Relaxed structures: amorphous Hf0.6Nd0.4O1.1N0.47 on 4H-SiC

The learned potential PET-MAD made the insulator by melting and quenching. DFT then relaxed each cell, the stacks only partly.

A cell of the glass alone (Hf24N18Nd16O45), relaxed in r2SCAN:
103
Lattice="11.9826 -0.5374 -0.1832 -0.5374 11.5683 -0.285 -0.1832 -0.285 11.0709" pbc="T T T"
O 10.176 -0.03 -0.111
O 0.411 5.865 0.104
Nd 2.897 6.629 0.077
N 9.302 7.108 0.122
N 3.086 10.836 0.123
Nd 1.24 3.481 0.168
O 11.397 9.189 0.223
Nd 5.108 9.481 0.199
O 1.149 0.5 0.278
O 6.921 11.165 0.537
Hf 7.334 6.672 0.655
Hf 1.34 10.193 1.007
Nd 5.253 3.831 1.144
O 4.98 6.863 1.109
Nd 8.868 9.755 1.056
Hf 10.543 1.378 1.187
O 8.706 2.157 1.22
O 1.629 8.251 1.288
N 5.778 1.595 1.424
O 2.916 4.568 1.429
Nd 11.212 6.997 1.351
O 6.938 8.47 1.406
N 7.385 4.828 1.512
O 0.336 2.643 1.977
Hf 7.471 1.015 2.373
N 10.504 0.057 2.702
Nd 4.332 0.272 2.785
N 4.765 9.75 2.81
O 1.592 10.873 2.828
O 9.908 5.844 2.969
Hf 5.213 7.722 2.988
O 10.081 8.848 3.032
O 7.593 10.719 3.091
Hf 8.203 4.979 3.426
O 6.777 6.552 3.631
O 3.428 7.003 3.585
Nd 0.834 1.292 3.726
O 8.372 2.931 3.806
O 4.93 3.928 3.751
Nd 2.811 4.83 3.879
Hf 9.43 10.556 4.12
N 6.331 0.984 4.294
O 0.976 3.487 4.444
Nd 2.532 9.032 4.477
Hf 6.104 10.433 4.526
O 3.459 1.585 4.623
Nd 10.302 7.398 4.788
O 5.398 8.413 5.037
Hf 5.261 2.534 5.086
O 0.563 8.104 5.144
O 8.013 8.93 5.095
O 11.416 0.261 5.206
O 3.929 10.737 5.392
N 8.416 5.677 5.487
Hf 8.389 2.019 5.566
O 11.33 5.086 5.72
Hf 6.998 7.258 5.669
O 8.781 0.082 5.76
O 1.31 10.776 5.883
O 10.461 9.499 6.112
Hf 0.343 3.956 6.218
O 6.831 3 6.37
Hf 3.277 0.601 6.493
N 10.037 2.795 6.547
N 2.252 4.863 6.555
O 6.143 10.655 6.562
Hf 9.698 4.878 6.797
O 1.529 1.751 6.934
O 3.037 8.371 6.949
O 4.224 2.541 7.015
Hf 0.214 0.045 7.074
O 5.253 6.327 7.116
Nd 0.636 8.536 7.409
Hf 4.499 9.905 7.42
Nd 8.218 10.042 7.365
N 7.67 7.723 7.573
Hf 3.166 6.313 7.718
N 10.625 6.527 7.969
Hf 2.539 3.308 8.145
Nd 5.784 4.091 8.269
N 4.076 -0.042 8.379
O 10.865 0.14 8.364
N 0.403 3.81 8.528
Hf 10.262 2.092 8.571
N 0.562 10.609 8.588
Hf 5.944 7.428 8.694
O 1.436 6.767 8.834
O 9.676 4.266 8.852
O 8.392 1.602 9.046
N 5.841 9.56 9.022
N 3.628 4.755 9.066
Hf 9 7.119 9.103
Hf -0.211 5.637 9.246
O 9.415 9.041 9.239
O 4.043 7.513 9.557
N 6.946 6 9.718
O 2.557 2.067 9.838
Hf 10.952 10.29 9.757
Hf 2.628 0.037 9.892
Nd 6.528 0.61 10.153
O 6.219 2.983 10.169
O 10.681 2.439 10.576
Nd 8.423 3.582 10.752

A cell of the glass alone (Hf24N18Nd16O45), relaxed in r2SCAN:
103
Lattice="11.7603 -0.203 0.1428 -0.203 11.9186 0.0482 0.1428 0.0482 11.1989" pbc="T T T"
O 9.927 4.869 0.179
Nd -0.02 9.598 0.214
O 7.184 2.932 0.694
O 5.384 10.33 0.669
Hf 0.124 5.829 0.945
O 4.363 7.394 0.987
O 2.362 2.095 1.057
Nd 9.44 2.937 1.334
Nd 7.769 10.035 1.318
O 2.036 6.41 1.423
O 7.596 6.487 1.382
Hf 3.745 9.455 1.404
Nd 4.645 2.613 1.476
N 0.193 3.854 1.516
Hf 1.438 0.383 1.555
O 9.692 8.724 1.575
O 4.984 4.782 2.133
O 8.11 -0.011 2.401
N 2.862 11.182 2.395
O 0.204 10.299 2.458
Hf 3.728 6.349 2.665
O 11.253 6.546 2.791
O 0.311 1.392 2.954
Hf 1.245 3.275 3.107
O 5.427 1.142 3.328
N 3.24 8.431 3.308
O 9.047 4.045 3.397
O 3.136 2.41 3.512
Hf 10.429 8.323 3.457
N 6.703 9.474 3.457
Nd 7.431 5.867 3.568
O 2.562 4.985 3.677
Hf 1.687 9.819 3.726
Hf 6.52 11.568 3.843
Hf 3.64 0.444 4.097
O 5.228 6.692 4.055
Hf 5.098 8.716 4.423
O 9.66 10.07 4.399
O 0.351 8.545 4.467
N 9.007 7.415 4.723
Nd 11.075 0.081 4.795
Nd 0.892 6.311 4.803
N 0.09 3.812 4.864
N 4.59 10.787 4.897
N 1.521 11.417 4.972
Hf 9.793 3.549 5.104
Nd 4.294 3.817 5.173
O 6.627 4.283 5.219
O 9.331 1.646 5.422
Hf 8.101 9.196 5.355
N 7.243 11.33 5.731
O 3.45 1.567 5.998
N 6.061 8.735 6.273
O 2.529 4.553 6.482
O 9.2 4.764 6.565
Hf 1.878 0.207 6.763
N 0.235 1.373 6.807
Hf 0.977 3.319 6.818
Hf 5.448 10.701 6.796
N 11.677 6.562 6.899
Hf 9.672 6.828 6.89
Hf 8.142 0.884 6.958
Hf 6.91 4.653 7.165
O 5.219 5.913 7.222
O 9.05 8.893 7.159
O 7.604 6.598 7.367
N 5.278 3.217 7.618
O 3.581 11.488 7.588
O 8.083 2.708 7.843
O 6.358 0.421 7.99
Hf 4.225 1.589 8.031
O 9.082 11.623 8.01
Hf 6.005 7.598 8.118
O 0.93 10.884 8.185
O 0.066 4.256 8.261
O 2.424 2.425 8.43
Nd 3.703 4.829 8.601
O 2.203 7.456 8.676
N 5.23 9.636 8.697
Hf 0.439 6.41 8.802
Nd 2.718 9.623 8.793
O 10.004 6.315 8.883
Hf 8.54 9.788 8.928
Nd 9.628 4.021 9.123
Nd 11.224 0.178 9.232
O 7.303 4.778 9.377
O 7.556 8.16 9.623
O 4.642 6.774 9.672
Nd 6.637 2.572 9.79
O 4.815 0.955 10.005
O 10.081 9.769 10.031
Hf 5.642 11.114 9.996
N 1.755 5.283 10.182
O 7.585 11.094 10.261
O 10.519 2.219 10.356
Nd 1.154 3.047 10.575
O 4.794 3.802 10.588
N 0.058 7.383 10.665
Hf 2.822 7.09 10.768
N 0.7 0.079 11.039
Nd 9.337 7.105 10.983
N 2.596 9.203 11.097
Nd 6.078 5.688 11.269

A cell of the glass alone (Hf24N18Nd16O45), relaxed in r2SCAN:
103
Lattice="11.3957 0.185 -0.2713 0.185 11.7122 0.1077 -0.2713 0.1077 11.2695" pbc="T T T"
O 2.102 7.643 0.232
O 8.617 8.201 0.214
N 10.417 10.647 0.394
Nd 2.578 3.251 0.543
Hf 7.016 4.556 0.452
Hf 3.021 9.441 0.504
N 2.609 0.761 0.732
Nd 9.725 2.569 0.727
O 0.363 3.575 0.741
O 8.834 5.391 0.723
Nd 11.098 8.533 0.743
Nd 4.289 6.45 0.817
Hf 0.776 11.668 0.794
O 4.988 4.133 0.908
N 8.028 0.6 1.068
O 6.232 8.217 1.406
O 5.383 1.434 1.681
Hf 8.048 7.138 1.836
O 1.452 9.852 1.768
N 11.144 0.85 2.09
O 7.456 3.184 2.136
Nd 11.332 5.235 2.105
O 2.463 5.364 2.105
O 6.55 5.704 2.184
O 4.116 9.994 2.184
Hf 9.71 11.279 2.281
Hf 3.623 0.441 2.449
O 10.071 7.131 2.493
Hf 5.407 3.317 2.752
O 7.561 10.322 2.848
Hf 6.904 0.563 2.895
O 3.401 2.725 2.854
O 10.129 3.489 2.891
Hf 5.846 9.267 3.167
O 10.405 9.585 3.156
O 4.776 7.432 3.665
N 8.729 0.926 3.802
N 7.678 7.705 3.811
O 5.377 11.432 3.776
Hf 8.544 2.971 3.939
Hf 2.888 4.723 3.895
O 2.429 0.261 4.066
O 6.362 2.139 4.243
Nd 1.157 10.05 4.334
O 1.079 4.199 4.427
N 4.897 4.484 4.387
Hf 6.407 6.154 4.385
Hf 9.662 8.159 4.488
Nd 0.361 1.837 4.721
N 7.583 4.52 5.099
O 2.698 6.357 5.069
O 5.497 9.376 5.248
O 10.089 6.285 5.51
O 11.349 11.532 5.508
Hf 4.054 7.803 5.615
O 0.162 8.286 5.593
N 9.866 2.852 5.81
Nd 4.206 11.347 5.822
Hf 5.873 3.27 5.96
Nd 8.718 0.455 6.094
N 8.958 9.344 6.077
N 2.864 9.399 6.089
N 6.064 7.05 6.243
Hf 9.166 4.69 6.324
Nd 0.912 6.294 6.463
O 4.507 1.875 6.605
Hf 7.046 9.016 6.591
O 1.461 2.267 6.838
O 6.699 11.07 6.813
Nd 10.988 9.777 7.26
N 7.165 2.227 7.355
N 5.416 4.474 7.625
O 3.715 7.094 7.66
O 10.082 0.254 7.979
Nd 3.133 3.348 8.03
Hf 5.881 0.739 8.063
Hf 5.528 6.462 8.133
N 8.767 4.793 8.314
O 4.215 11.27 8.342
Nd -0.149 2.221 8.393
O 0.96 4.899 8.38
O 1.002 7.75 8.454
O 6.783 8.29 8.534
Nd 2.991 9.187 8.504
Hf 7.074 3.794 8.745
O 9.677 9.466 9.186
O 4.855 1.887 9.537
O 2.042 2.179 9.616
Nd 8.722 6.823 9.703
N 7.305 11.665 9.686
Hf 9.381 11.322 9.847
Hf 1.16 6.316 9.88
N 6.446 5.714 10.001
Hf 3.151 0.478 10.064
N 1.994 10.6 10.207
O 10.524 1.355 10.332
O 2.801 5.304 10.457
O 4.182 8.504 10.536
O 10.869 6.646 10.604
Nd 6.348 9.442 10.638
O 7.292 2.971 10.65
Hf 6.25 1.122 11.101
O 4.941 11.318 11.18

A cell of the glass alone (Hf24N18Nd16O45), relaxed in r2SCAN:
103
Lattice="11.7083 0.09 -0.0468 0.09 11.7703 -0.1466 -0.0468 -0.1466 11.7744" pbc="T T T"
Nd 7.574 9.074 -0.037
Nd 4.686 11.468 -0.005
O 2.663 1.261 0.322
N 6.092 1.6 0.422
O 8.473 11.228 0.425
Nd 4.204 3.118 0.532
Nd 11.657 3.317 0.661
Hf 2.873 6.121 0.82
O 7.065 6.899 0.819
Hf 8.014 1.395 0.881
O 4.878 5.373 0.939
O 10.564 5.481 0.9
Nd 1.652 9.203 1.124
O 5.899 9.925 1.291
O 2.159 4.408 1.486
O 0.203 0.94 1.555
O 9.708 2.495 1.555
Hf 9 6.58 1.666
N 3.356 7.748 2.035
O 8.842 8.661 2.05
N 3.115 10.817 2.204
Hf 2.064 0.819 2.371
Hf 6.016 6.116 2.451
Hf 4.569 9.435 2.759
N 3.483 2.16 2.859
O 8.121 1.142 2.968
Hf 10.449 1.135 2.983
N 7.844 5.439 2.997
O 10.15 10.997 2.959
Nd 7.703 10.668 3.063
N 0.419 3.613 3.321
O 0.549 9.11 3.299
O 10.207 6.93 3.414
Hf 2.661 3.908 3.505
O 4.423 5.101 3.526
Hf 10.274 9.035 3.511
N 5.742 7.657 3.758
Hf 11.679 5.556 3.948
N 5.637 10.684 4.076
O 0.784 0.821 4.157
N 1.883 5.944 4.242
Hf 3.687 6.939 4.237
Nd 8.042 3.367 4.274
Nd 4.624 1.065 4.741
O 10.089 2.178 4.704
O 3.459 8.929 4.689
O 6.081 2.707 4.958
N 8.909 9.35 4.987
Nd 1.581 10.346 5.103
Hf 0.296 2.639 5.227
Nd 7.769 7.141 5.16
N 2.439 3.237 5.516
Hf 5.059 9.718 5.808
N 11.659 4.963 5.865
O 7.393 4.901 5.959
O 3.552 11.314 5.962
O 3.883 6.275 6.173
Hf 2.044 5.288 6.351
Nd 5.154 4.02 6.643
O 6.411 8.363 6.673
O 6.146 11.19 6.827
O 0.884 9.517 6.938
O 0.469 1.922 7.124
Nd 8.229 10.332 7.113
O 4.369 1.778 7.167
O 8.975 6.716 7.446
Hf 2.454 2.272 7.55
N 9.784 4.086 7.769
Hf 10.952 5.687 7.838
O 1.273 6.498 7.823
Hf 7.92 4.701 7.929
N 4.111 9.466 7.881
Hf 4.351 11.556 7.978
N 2.786 4.169 8.054
O 5.897 5.693 8.145
O 7.018 2.925 8.22
Hf 5.145 7.673 8.228
O 9.391 0.145 8.283
Nd 10.465 2.149 8.613
Nd 1.824 8.893 8.802
N 2.506 0.628 8.932
O 10.728 7.306 9.227
Hf 8.71 7.427 9.327
O 3.604 7.006 9.354
O 8.587 9.464 9.41
Hf 2.151 5.455 9.477
O 5.483 0.193 9.733
N 0.123 4.803 9.817
O 8.041 5.569 9.811
O 6.469 7.895 9.768
Hf 6.575 1.881 9.933
O 0.309 10.355 10.18
Nd 9.907 11.206 10.242
O 5.532 3.426 10.438
Hf 1.499 0.166 10.586
O 11.577 1.517 10.572
Nd 5.779 5.659 10.589
O 8.469 1.624 10.657
O 3.268 4.779 10.933
Hf 11.227 6.377 11.007
O 2.746 10.25 10.994
O 9.355 7.422 11.408
N 1.365 6.988 11.496

A cell of the glass alone (Hf24N18Nd16O45), relaxed in r2SCAN:
103
Lattice="11.5397 -0.299 -0.2187 -0.299 11.0069 -0.1546 -0.2187 -0.1546 11.93" pbc="T T T"
N 9.398 8.403 -0.263
O 7.919 6.267 -0.062
Hf 7.308 8.395 0.017
Hf 10.942 9.756 0.24
N 1.838 3.131 0.329
Hf 9.978 6.494 0.274
N 0.626 8.451 0.319
O 7.731 10.71 0.34
N 3.882 5.38 0.401
O 4.774 10.193 0.378
O 1.488 0.189 0.834
Hf 7.42 4.386 0.797
N 0.624 5.679 0.929
Hf 6.068 0.857 1.05
O 7.425 2.43 1.22
O 9.421 4.53 1.165
Hf 4.953 6.922 1.541
O 11.073 2.002 1.564
Hf 2.346 4.778 1.555
O 4.267 1.462 1.682
Nd 2.931 10.018 1.695
Hf 1.419 1.834 1.894
O 6.67 8.3 1.892
N 3.122 7.667 2.035
Hf 1.025 7.471 2.142
O 10.381 10.199 2.082
O 6.199 5.148 2.155
O 10.45 7.075 2.382
Nd 8.979 0.88 2.495
O 6.555 0.398 2.9
O 2.494 3.33 3.106
Nd 10.491 4.902 3.532
O 0.967 9.069 3.514
N 1.543 5.909 3.572
Hf 10.362 8.839 3.643
O 1.855 0.827 3.752
Nd 4.597 2.229 3.788
O 5.378 7.046 3.817
Nd 6.314 9.311 3.87
O 8.55 9.953 3.887
O 3.803 9.733 3.956
O 9.608 2.28 4.162
Hf 6.269 5.207 4.275
O 6.509 3.188 4.448
O 8.352 5.218 4.394
Nd 3.24 7.486 4.596
Hf 2.102 4.564 4.863
O 4.287 4.555 4.904
Hf 2.286 10.589 5.017
N 10.417 7.131 5.253
Nd 0.01 1.705 5.398
N 10.664 9.963 5.376
N 0.324 3.985 5.533
O 4.258 0.867 5.607
O 7.365 0.501 5.863
Nd 8.267 2.9 5.887
O 7.624 8.507 5.884
Hf 8.662 6.483 6.139
Hf 8.709 10.304 6.079
O 6.614 5.747 6.213
N 1.942 8.897 6.202
O 2.361 5.712 6.618
O 1.893 0.815 6.7
Hf -0.008 8.701 6.713
Hf 5.728 0.812 6.921
O 9.933 1.229 6.897
O 4.378 7.431 6.894
O 9.279 4.639 7.093
Nd 4.632 5.049 7.293
Nd 0.112 5.133 7.676
N 6.138 2.596 7.835
Hf 2.586 7.71 7.884
Nd 6.445 8.099 7.904
O 5.33 10.246 7.859
N 8.563 7.082 8.096
O 8.535 10.253 8.194
N 0.532 7.378 8.316
O -0.195 10.19 8.328
Hf 2.001 0.216 8.585
Hf 10.505 0.643 8.811
O 5.997 5.983 8.958
O 2.537 9.406 9.041
Nd 8.177 5.088 9.219
N 0.805 1.67 9.44
Nd 10.046 8.152 9.383
O 3.911 3.927 9.464
O 3.255 6.598 9.458
N 3.624 1.218 9.6
Hf 5.353 2.476 9.672
O 1.022 4.394 9.759
O 9.199 1.772 9.95
O 6.784 9.238 10.07
Nd 4.46 10.039 10.06
Hf 2.238 2.872 10.284
N 10.207 5.663 10.328
Hf 8.133 -0.029 10.492
O 9.94 10.52 10.473
Hf 4.705 5.707 10.58
O 6.285 0.937 10.734
Nd 1.233 6.556 10.769
O 6.261 3.965 10.905
Nd 10.852 3.312 11.498
N 5.242 7.364 11.559

A cell of the glass alone (Hf24N18Nd16O45), relaxed in r2SCAN:
103
Lattice="11.5522 -0.2332 0.0415 -0.2332 11.5464 -0.2281 0.0415 -0.2281 11.3733" pbc="T T T"
Nd 1.299 0.366 0.026
O 0.165 8.174 0.092
O 1.508 5.153 0.169
N 5.151 6.65 0.229
O 10.373 5.405 0.845
N 5.017 9.826 0.792
N 8.836 8.188 0.859
Hf 10.553 9.299 0.945
O 9.21 2.367 1.225
O 2.664 7.317 1.168
Nd 3.687 2.795 1.371
Hf 0.747 6.611 1.442
Hf 3.179 9.404 1.403
N 6.837 4.723 1.749
Hf 8.431 6.241 1.674
Nd 11.428 3.273 1.796
O 1.633 1.917 1.932
Hf 7.243 2.715 1.92
O 7.676 0.319 2.095
N 0.156 10.818 2.126
O 3.069 11.239 2.37
O 5.427 1.929 2.519
Nd 4.871 6.527 2.616
O -0.119 7.91 2.859
Nd 5.457 11.156 2.94
O 7.044 7.236 3.046
N 0.91 5.334 3.08
O 3.956 4.395 3.198
O 3.823 8.654 3.258
Hf 1.677 0.529 3.451
N 9.35 5.745 3.52
O 10.525 2.824 3.824
Nd 9.061 0.749 3.904
N 7.713 2.611 3.924
Hf 11.257 6.199 4.368
Nd 11.255 9.528 4.39
Hf 2.499 4.677 4.639
O 11.436 0.441 4.735
O 1.965 2.441 4.654
Hf 8.859 4.059 4.683
Nd 5.464 3.138 4.794
Hf 7.98 7.001 4.816
O 2.753 6.67 4.923
O 1.861 10.618 4.872
N 7.139 11.09 4.911
Hf 2.945 8.845 5.083
N 9.242 8.607 5.251
O 4.592 1.049 5.437
Hf 0.082 2.566 5.447
O 7.166 4.963 5.428
N 0.536 7.952 5.713
N 4.575 9.707 5.778
N 0.733 4.826 6.042
N 3.939 4.418 6.074
N 9.574 5.971 6.193
N 9.78 3.022 6.253
O 6.769 7.642 6.283
Hf 8.224 10.098 6.294
Hf 5.766 -0.134 6.575
O 9.445 0.327 6.87
Hf 1.702 6.684 6.941
Hf 10.296 7.824 7.026
Nd 2.69 0.811 7.118
O 3.111 8.069 7.122
O 6.645 1.7 7.37
O 0.41 1.794 7.352
Hf 10.578 4.628 7.353
Hf 5.187 8.428 7.376
O 10.37 9.827 7.508
O 6.696 10.055 7.523
Hf 8.558 2.028 7.584
Nd 7.408 5.772 7.849
Hf 4.239 4.648 8.006
O 5.217 6.47 8.081
O 0.012 6.855 8.1
O 3.348 2.712 8.306
O 4.474 -0.036 8.358
O 8.738 3.884 8.395
Hf 10.972 0.085 8.475
O 8.887 7.544 8.521
O 2.62 5.645 8.848
O 6.002 4.093 8.864
O 1.273 0.09 9.042
O 9.419 1.27 9.324
O 11.104 4.397 9.331
O 5.08 8.894 9.347
Nd 5.328 1.901 9.509
Nd 1.493 3.43 9.612
Nd 10.19 6.642 10.19
Hf 4.398 10.552 10.274
O 6.438 -0.09 10.47
Nd 9.399 3.435 10.599
N 8.014 5.626 10.704
N 4.084 3.99 10.854
Hf 3.318 5.837 10.871
O 10.335 10.455 10.86
O 3.706 0.902 11.031
O 0.171 2.242 10.973
Nd 6.601 8.103 10.995
O 2.57 9.845 11.003
O 7.021 2.581 11.123
Hf 6.272 4.665 11.102
Nd 8.488 0.152 11.32
